Relaxed surfaces of AlMn5B6 (P21/m)

Miller indices refer to the conventional cell with roughly a = 5.5 Å, b = 9.0 Å, c = 4.2 Å, beta = 90.2°. A slab's termination, or an adsorbate's site, needn't be the most stable one. Unless it was free, the lattice is the bulk crystal's, which may come from another functional.

A (110) slab with Al2B2Mn2 beyond the crystal's formula (Al6B26Mn22, net moment 48.1 μB), relaxed in r2SCAN:
54
Lattice="4.1098 0 0 -0.0804 10.4345 0 0 0 24.5865" pbc="T T F"
Mn 2.406 7.054 7.124
Al 0.407 5.347 7.204
B 3.465 8.928 7.347
B 0.317 7.554 7.709
Al 3.601 0.637 7.841
Mn 1.424 9.39 7.979
B 2.463 2.558 8.171
B 1.574 1.11 8.475
Mn 2.428 4.623 8.655
Mn 0.405 2.939 8.776
B 3.503 6.504 8.924
B 0.359 5.039 9.386
Mn 3.477 8.6 9.477
Mn 1.388 6.912 9.586
B 2.427 0.047 9.706
B 1.45 9.012 10.1
Mn 2.459 2.122 10.271
Mn 0.408 0.429 10.387
B 3.519 3.986 10.415
B 0.383 2.531 10.908
Mn 3.469 6.078 11.072
Mn 1.435 4.404 11.177
B 2.315 7.944 11.212
B 1.437 6.5 11.702
Al 0.272 8.403 11.923
Mn 2.353 10.064 11.86
B 3.512 1.494 12.028
B 0.357 0.131 12.559
Mn 1.435 1.995 12.727
Al 3.516 3.656 12.663
B 2.352 5.559 12.884
B 1.473 4.115 13.375
Mn 2.353 7.655 13.409
Mn 0.319 5.981 13.514
B 3.405 9.528 13.679
Mn 3.461 1.195 14.199
B 0.269 8.073 14.172
Mn 1.329 9.937 14.316
B 2.338 3.047 14.487
B 1.441 1.578 14.881
Mn 2.4 5.147 15
Mn 0.311 3.459 15.11
B 3.429 7.02 15.201
B 0.285 5.555 15.663
Mn 3.383 9.12 15.811
Mn 1.36 7.436 15.932
B 2.295 0.515 16.111
B 1.325 9.502 16.415
Mn 2.364 2.669 16.608
Al 0.267 0.987 16.746
B 3.471 4.505 16.877
B 0.323 3.131 17.24
Al 3.381 6.712 17.382
Mn 1.382 5.005 17.463

A (110) slab with Al4B8Mn4 beyond the crystal's formula (Al12B56Mn44, net moment 95 μB), relaxed in r2SCAN:
112
Lattice="8.2196 0 0 -0.0804 10.4345 0 0 0 25.9112" pbc="T T F"
B 2.398 5.095 7.145
B 2.402 3.598 7.591
Al 0.375 5.366 7.791
Al 4.467 5.356 7.778
Mn 2.4 7.078 7.778
Mn 6.501 7.068 7.814
B 3.473 8.934 8.014
B 7.57 8.936 8.015
B 0.307 7.573 8.393
B 4.426 7.57 8.398
Al 3.612 0.586 8.529
Al 7.706 0.628 8.503
B 2.426 2.424 8.659
Mn 1.425 9.389 8.667
Mn 5.542 9.394 8.665
B 6.575 2.549 8.817
B 5.688 1.108 9.15
B 1.559 1.052 9.201
Mn 6.533 4.637 9.268
Mn 0.401 2.937 9.4
Mn 4.515 2.943 9.412
Mn 2.425 4.704 9.443
B 3.51 6.524 9.601
B 7.613 6.513 9.59
B 0.36 5.04 10.027
B 4.482 5.052 10.025
Mn 3.481 8.605 10.154
Mn 7.583 8.601 10.154
Mn 1.382 6.924 10.263
Mn 5.51 6.924 10.27
B 2.433 0.034 10.401
B 6.542 0.053 10.383
B 1.45 9.007 10.781
B 5.561 9.02 10.779
Mn 2.469 2.135 10.913
Mn 6.568 2.136 10.949
Mn 0.404 0.425 11.056
Mn 4.523 0.431 11.056
B 3.533 3.989 11.084
B 7.632 3.989 11.065
B 0.39 2.533 11.558
B 4.498 2.536 11.564
Mn 3.472 6.075 11.74
Mn 7.581 6.078 11.73
Mn 1.433 4.402 11.838
Mn 5.552 4.414 11.827
B 2.316 7.943 11.886
B 6.427 7.956 11.895
B 1.436 6.496 12.367
B 5.546 6.504 12.369
Mn 2.35 10.062 12.529
Mn 6.46 10.073 12.538
Al 0.27 8.404 12.598
Al 4.378 8.403 12.59
B 3.513 1.496 12.681
B 7.624 1.495 12.684
B 0.354 0.13 13.227
B 4.466 0.129 13.23
Al 3.52 3.656 13.321
Al 7.628 3.656 13.313
Mn 1.438 1.986 13.373
Mn 5.548 1.997 13.382
B 2.352 5.555 13.542
B 6.462 5.564 13.544
B 1.471 4.103 14.017
B 5.582 4.116 14.025
Mn 2.346 7.645 14.084
Mn 6.464 7.657 14.073
Mn 0.317 5.981 14.181
Mn 4.426 5.984 14.171
B 3.399 9.524 14.347
B 7.508 9.526 14.353
B 0.266 8.07 14.846
B 4.365 8.07 14.827
Mn 3.455 1.194 14.855
Mn 7.574 1.2 14.855
Mn 1.33 9.923 14.962
Mn 5.429 9.924 14.999
B 2.336 3.039 15.133
B 6.448 3.052 15.13
B 1.436 1.571 15.529
B 5.545 1.591 15.51
Mn 2.388 5.135 15.641
Mn 6.515 5.135 15.649
Mn 0.315 3.458 15.758
Mn 4.417 3.455 15.757
B 3.416 7.007 15.886
B 7.538 7.019 15.884
B 0.285 5.546 16.321
B 4.388 5.535 16.311
Mn 5.473 7.355 16.468
Mn 3.383 9.116 16.499
Mn 7.497 9.122 16.511
Mn 1.365 7.423 16.643
B 6.419 0.572 16.71
B 2.291 0.516 16.762
B 1.323 9.51 17.094
Mn 2.356 2.665 17.247
Mn 6.473 2.67 17.244
B 5.472 9.635 17.252
Al 0.273 0.997 17.408
Al 4.366 1.038 17.382
B 3.472 4.489 17.514
B 7.591 4.486 17.518
B 0.328 3.123 17.896
B 4.424 3.125 17.897
Mn 1.397 4.991 18.097
Mn 5.498 4.981 18.133
Al 3.43 6.703 18.133
Al 7.523 6.693 18.12
B 5.496 8.462 18.32
B 5.5 6.964 18.767

A (110) slab with Al4B4Mn2 beyond the crystal's formula (Al12B52Mn42, net moment 89.4 μB), relaxed in r2SCAN:
106
Lattice="8.2196 0 0 -0.0804 10.4345 0 0 0 24.5865" pbc="T T F"
Mn 2.387 7.047 7.111
Al 0.374 5.389 7.224
Al 4.642 5.459 7.237
B 3.455 8.941 7.345
B 7.669 9 7.404
B 0.268 7.548 7.741
Al 3.603 0.641 7.843
Al 7.725 0.665 7.833
B 4.339 7.584 7.804
Mn 5.553 9.362 7.942
Mn 1.43 9.397 7.987
B 2.468 2.56 8.185
B 6.578 2.566 8.18
B 1.579 1.12 8.498
B 5.691 1.114 8.485
Mn 2.429 4.625 8.665
Mn 6.539 4.605 8.703
Mn 0.412 2.949 8.784
Mn 4.521 2.941 8.774
B 3.476 6.499 8.935
B 7.57 6.507 8.856
B 0.352 5.046 9.393
B 4.478 5.042 9.381
Mn 5.499 6.925 9.532
Mn 3.453 8.608 9.503
Mn 7.574 8.585 9.474
Mn 1.381 6.911 9.588
B 6.536 0.042 9.699
B 2.428 0.052 9.716
B 1.437 9.013 10.098
B 5.558 9.006 10.086
Mn 2.461 2.125 10.286
Mn 6.568 2.119 10.284
Mn 0.41 0.431 10.39
Mn 4.522 0.425 10.378
B 3.528 3.99 10.416
B 7.631 3.989 10.426
B 0.388 2.533 10.913
B 4.496 2.533 10.911
Mn 3.47 6.081 11.077
Mn 7.582 6.081 11.064
Mn 1.438 4.402 11.184
Mn 5.552 4.403 11.17
B 2.31 7.946 11.217
B 6.415 7.933 11.197
B 1.436 6.502 11.712
B 5.542 6.494 11.691
Al 0.265 8.398 11.92
Al 4.38 8.398 11.926
Mn 2.347 10.065 11.858
Mn 6.457 10.061 11.853
B 3.516 1.493 12.029
B 7.623 1.494 12.03
B 0.355 0.131 12.556
B 4.463 0.132 12.557
Mn 1.441 1.998 12.733
Mn 5.551 1.995 12.728
Al 3.518 3.661 12.66
Al 7.633 3.661 12.667
B 2.356 5.565 12.895
B 6.462 5.557 12.874
B 1.483 4.126 13.389
B 5.588 4.113 13.37
Mn 2.346 7.656 13.416
Mn 6.46 7.657 13.403
Mn 0.315 5.978 13.523
Mn 4.428 5.978 13.51
B 3.402 9.526 13.676
B 7.51 9.526 13.673
Mn 3.456 1.2 14.208
Mn 7.568 1.194 14.197
B 0.267 8.07 14.161
B 4.37 8.069 14.171
Mn 1.33 9.94 14.303
Mn 5.437 9.934 14.3
B 6.461 3.046 14.489
B 2.34 3.053 14.501
B 1.442 1.582 14.887
B 5.55 1.573 14.87
Mn 6.517 5.149 14.998
Mn 0.324 3.474 15.112
Mn 4.445 3.451 15.083
Mn 2.399 5.134 15.055
B 3.42 7.017 15.206
B 7.546 7.013 15.194
B 0.328 5.552 15.731
B 4.422 5.56 15.652
Mn 3.377 9.118 15.813
Mn 7.486 9.11 15.803
Mn 5.469 7.435 15.922
Mn 1.359 7.454 15.884
B 2.287 0.511 16.101
B 6.399 0.505 16.089
B 1.32 9.493 16.407
B 5.43 9.499 16.401
Mn 2.345 2.698 16.645
Mn 6.468 2.662 16.6
Al 4.376 0.984 16.744
Al 0.254 0.96 16.753
B 3.559 4.475 16.783
B 7.63 4.511 16.846
B 0.229 3.059 17.182
B 4.443 3.118 17.242
Al 3.256 6.6 17.35
Al 7.524 6.67 17.363
Mn 5.511 5.012 17.476

A (110) slab with Al4B2Mn2 beyond the crystal's formula (Al12B50Mn42, net moment 90.1 μB), relaxed in r2SCAN:
104
Lattice="8.2196 0 0 -0.0804 10.4345 0 0 0 24.5865" pbc="T T F"
Mn 2.354 7.063 7.148
Al 0.372 5.402 7.222
Al 4.613 5.477 7.243
B 3.404 8.954 7.347
Al 3.565 0.664 7.828
B 0.371 7.548 7.838
B 4.301 7.594 7.813
Al 7.724 0.661 7.885
Mn 5.445 9.409 7.946
Mn 1.412 9.381 8.008
B 2.451 2.577 8.191
B 6.566 2.585 8.178
B 1.563 1.131 8.493
B 5.669 1.123 8.452
Mn 2.419 4.633 8.677
Mn 6.528 4.615 8.694
Mn 0.414 2.969 8.8
Mn 4.511 2.951 8.775
B 7.56 6.541 8.826
B 3.457 6.501 8.951
B 4.471 5.049 9.38
B 0.342 5.057 9.392
Mn 5.491 6.934 9.5
Mn 3.431 8.603 9.53
Mn 7.607 8.584 9.461
Mn 1.39 6.893 9.64
B 6.532 0.032 9.677
B 2.42 0.057 9.715
B 1.437 9.018 10.122
B 5.551 9.006 10.077
Mn 2.459 2.13 10.29
Mn 6.566 2.105 10.256
Mn 0.409 0.435 10.393
Mn 4.516 0.424 10.378
B 3.531 3.992 10.418
B 7.625 3.991 10.424
B 0.388 2.535 10.915
B 4.497 2.532 10.905
Mn 3.47 6.078 11.088
Mn 7.582 6.082 11.054
Mn 1.437 4.402 11.192
Mn 5.554 4.407 11.16
B 6.417 7.935 11.176
B 2.31 7.954 11.245
B 1.438 6.497 11.729
B 5.546 6.498 11.675
Mn 6.462 10.061 11.839
Al 0.264 8.396 11.93
Al 4.386 8.401 11.929
Mn 2.346 10.066 11.869
B 3.516 1.491 12.026
B 7.622 1.493 12.024
B 0.356 0.132 12.562
B 4.463 0.133 12.561
Mn 1.436 1.998 12.748
Mn 5.552 1.993 12.718
Al 3.512 3.659 12.658
Al 7.634 3.663 12.657
B 2.352 5.561 12.911
B 6.46 5.562 12.857
B 5.588 4.105 13.341
B 1.481 4.124 13.41
Mn 2.344 7.652 13.427
Mn 6.461 7.657 13.395
Mn 0.316 5.978 13.533
Mn 4.428 5.981 13.498
B 3.401 9.527 13.681
B 7.51 9.524 13.671
Mn 3.463 1.2 14.209
Mn 7.57 1.19 14.193
B 0.273 8.068 14.163
B 4.367 8.067 14.168
Mn 5.439 9.929 14.297
Mn 1.332 9.954 14.33
B 6.461 3.041 14.464
B 2.347 3.053 14.509
B 1.447 1.593 14.91
B 5.558 1.568 14.872
Mn 6.508 5.166 14.947
Mn 0.291 3.475 15.126
Mn 4.467 3.456 15.057
Mn 2.407 5.125 15.086
B 3.427 7.01 15.207
B 7.556 7.002 15.195
B 4.441 5.558 15.635
B 0.338 5.518 15.761
Mn 3.387 9.108 15.812
Mn 7.484 9.09 15.787
Mn 1.37 7.444 15.893
Mn 5.479 7.426 15.909
B 2.309 0.501 16.135
B 6.416 0.494 16.094
B 1.332 9.474 16.409
B 5.447 9.482 16.396
Mn 2.453 2.65 16.641
Mn 6.486 2.678 16.578
Al 0.254 0.964 16.702
B 7.527 4.511 16.749
Al 4.414 0.96 16.759
B 3.597 4.465 16.773
B 4.494 3.105 17.239
Al 3.285 6.582 17.343
Mn 5.544 4.996 17.439
Al 7.526 6.657 17.365

A (110) slab with Al4B6Mn4 beyond the crystal's formula (Al12B54Mn44, net moment 93.6 μB), relaxed in r2SCAN:
110
Lattice="4.1098 0 0 -0.1608 20.869 0 0 0 25.9112" pbc="T T F"
B 2.318 15.594 7.331
Al 0.255 15.828 7.705
Mn 2.407 7.047 7.786
Mn 2.283 17.54 7.814
Al 0.406 5.34 7.869
B 3.47 8.919 8.006
B 3.39 19.414 8.026
B 0.319 7.546 8.37
B 0.211 18.03 8.409
Al 3.598 0.668 8.502
Al 3.528 11.055 8.502
Mn 1.427 9.379 8.642
Mn 1.34 19.86 8.664
B 2.459 2.569 8.837
B 2.399 12.957 8.855
B 1.498 11.527 9.145
B 1.569 1.125 9.152
Mn 2.331 15.028 9.246
Mn 2.426 4.627 9.323
Mn 0.402 2.946 9.444
Mn 0.332 13.34 9.463
B 3.504 6.502 9.586
B 3.429 16.951 9.59
B 0.276 15.46 9.987
B 0.358 5.04 10.051
Mn 3.48 8.594 10.141
Mn 1.39 6.911 10.249
Mn 3.385 19.045 10.15
Mn 1.316 17.356 10.258
B 2.423 0.058 10.379
B 2.352 10.473 10.37
B 1.452 9.007 10.763
B 1.362 19.455 10.772
Mn 2.455 2.127 10.94
Mn 2.38 12.554 10.945
Mn 0.403 0.435 11.052
B 3.517 3.989 11.08
Mn 0.332 10.857 11.053
B 3.457 14.418 11.067
B 0.381 2.535 11.573
B 0.309 12.963 11.575
Mn 3.469 6.079 11.736
Mn 3.384 16.503 11.718
Mn 1.434 4.405 11.842
Mn 1.364 14.845 11.825
B 2.317 7.942 11.875
B 2.224 18.383 11.881
B 1.436 6.499 12.365
B 1.354 16.932 12.362
Mn 2.356 10.062 12.522
Mn 2.266 20.494 12.524
Al 0.274 8.401 12.584
Al 0.184 18.833 12.591
B 3.507 1.495 12.691
B 3.436 11.926 12.692
B 0.352 0.133 13.22
B 0.282 10.564 13.221
Al 3.515 3.658 13.327
Al 3.443 14.095 13.32
Mn 1.432 1.997 13.389
Mn 1.362 12.434 13.387
B 2.352 5.561 13.547
B 2.273 15.997 13.549
B 1.471 4.117 14.036
B 1.403 14.545 14.031
Mn 2.354 7.654 14.07
Mn 2.263 18.083 14.086
Mn 0.319 5.98 14.175
Mn 0.243 16.425 14.193
B 3.408 9.524 14.338
B 3.318 19.965 14.336
B 0.272 8.07 14.831
B 0.17 18.51 14.844
Mn 3.457 1.202 14.858
Mn 3.385 11.625 14.859
Mn 1.333 9.932 14.971
Mn 1.247 20.374 14.966
B 2.336 3.052 15.149
B 2.265 13.473 15.14
B 1.436 1.586 15.541
B 1.365 12.001 15.532
Mn 2.398 5.149 15.662
Mn 2.312 15.572 15.653
Mn 0.308 3.465 15.77
Mn 0.243 13.883 15.761
B 3.43 7.019 15.86
B 3.351 17.468 15.924
B 0.284 5.557 16.325
B 0.198 15.978 16.322
Mn 3.296 19.588 16.449
Mn 3.387 9.113 16.468
Mn 1.362 7.432 16.588
Mn 1.296 17.9 16.665
B 2.29 0.532 16.767
B 2.219 10.934 16.759
B 1.33 9.49 17.074
B 1.228 19.971 17.057
Mn 2.288 13.068 17.247
Mn 2.361 2.681 17.269
Al 0.26 1.004 17.409
Al 0.19 11.391 17.409
B 3.469 4.513 17.542
B 3.417 14.898 17.502
B 0.319 3.141 17.905
B 0.237 13.514 17.885
Al 3.382 6.719 18.042
Mn 1.381 5.012 18.125
Mn 1.344 15.389 18.097
Al 3.372 17.101 18.207
B 1.309 17.334 18.58

A (110) slab with Al3B2Mn beyond the crystal's formula (Al12B56Mn46, net moment 101.9 μB), relaxed in r2SCAN:
114
Lattice="4.1098 0 0 -0.1608 20.869 0 0 0 26.1649" pbc="T T F"
Mn 3.374 16.632 7.094
B 2.219 18.446 7.293
B 1.367 17.026 7.713
Mn 2.32 10.052 7.92
Al 0.183 18.921 7.862
Mn 2.214 20.531 7.894
Al 0.324 8.346 8.001
B 3.463 1.557 8.15
B 3.374 11.918 8.129
B 0.299 0.18 8.504
B 0.235 10.553 8.493
Al 3.52 3.675 8.649
Al 3.427 14.051 8.591
Mn 1.428 2.004 8.798
Mn 1.337 12.39 8.778
B 2.23 15.942 8.789
B 2.38 5.577 8.981
B 1.492 4.134 9.303
B 1.396 14.494 9.349
Mn 2.345 7.634 9.457
Mn 0.231 16.393 9.539
Mn 2.271 18.093 9.482
Mn 0.322 5.954 9.585
B 3.421 9.509 9.715
B 3.336 19.972 9.718
B 0.276 8.05 10.184
B 0.195 18.514 10.167
Mn 3.474 1.192 10.277
Mn 3.396 11.601 10.264
Mn 1.305 9.919 10.378
Mn 1.227 20.384 10.396
B 2.35 3.07 10.529
B 2.278 13.473 10.5
B 1.45 1.604 10.913
B 1.365 12.01 10.889
Mn 2.31 15.576 11.01
Mn 2.379 5.14 11.087
Mn 0.326 3.446 11.202
B 3.437 7.001 11.217
Mn 0.243 13.874 11.151
B 3.366 17.44 11.198
B 0.304 5.547 11.715
B 0.222 15.986 11.668
Mn 3.388 9.09 11.864
Mn 3.311 19.532 11.863
B 2.311 0.535 12.024
Mn 1.355 7.419 11.973
B 2.232 10.954 12
Mn 1.283 17.856 11.953
B 1.355 9.51 12.491
B 1.274 19.949 12.494
Mn 2.269 13.079 12.633
Al 0.266 0.987 12.727
Mn 2.346 2.649 12.689
Al 0.189 11.413 12.707
B 3.435 4.508 12.837
B 3.351 14.944 12.785
B 0.192 13.58 13.328
B 0.276 3.145 13.38
Al 3.362 17.102 13.438
Mn 1.358 5.009 13.532
Al 3.438 6.675 13.458
Mn 1.281 15.44 13.476
B 2.272 8.579 13.674
B 2.193 19.008 13.671
B 1.316 17.554 14.141
Mn 2.344 0.233 14.212
B 1.395 7.135 14.165
Mn 2.272 10.669 14.192
Mn 0.24 8.999 14.301
Mn 0.156 19.426 14.302
B 3.324 12.542 14.45
B 3.405 2.103 14.497
B 0.19 11.087 14.948
B 0.261 0.649 14.967
Mn 3.384 4.214 15.013
Mn 3.301 14.643 14.963
Mn 1.249 12.949 15.078
Mn 1.318 2.512 15.155
B 2.262 6.079 15.276
B 2.177 16.485 15.252
B 1.277 15.018 15.636
B 1.35 4.616 15.665
Mn 2.322 8.17 15.787
Mn 2.24 18.574 15.769
Mn 0.231 6.488 15.901
Mn 0.154 16.897 15.888
B 3.352 10.039 15.981
B 3.272 20.444 15.998
B 0.13 18.986 16.447
B 0.206 8.579 16.45
Mn 3.397 1.696 16.626
Mn 3.305 12.135 16.58
Mn 1.282 10.454 16.708
Mn 1.196 20.864 16.683
B 2.231 3.594 16.816
B 2.136 13.955 16.862
B 1.247 12.511 17.184
B 1.398 2.147 17.376
Mn 2.291 5.699 17.387
Mn 2.199 16.085 17.367
Al 0.107 14.413 17.516
Al 0.2 4.038 17.574
B 3.393 7.535 17.672
B 3.329 17.909 17.661
B 0.253 6.17 18.036
B 0.164 16.532 18.015
Mn 1.307 8.037 18.245
Al 3.303 9.743 18.164
Mn 1.252 18.426 18.271
Al 3.283 20.037 18.303
B 2.26 1.063 18.452
B 1.248 20.512 18.872
Mn 0.253 1.456 19.071
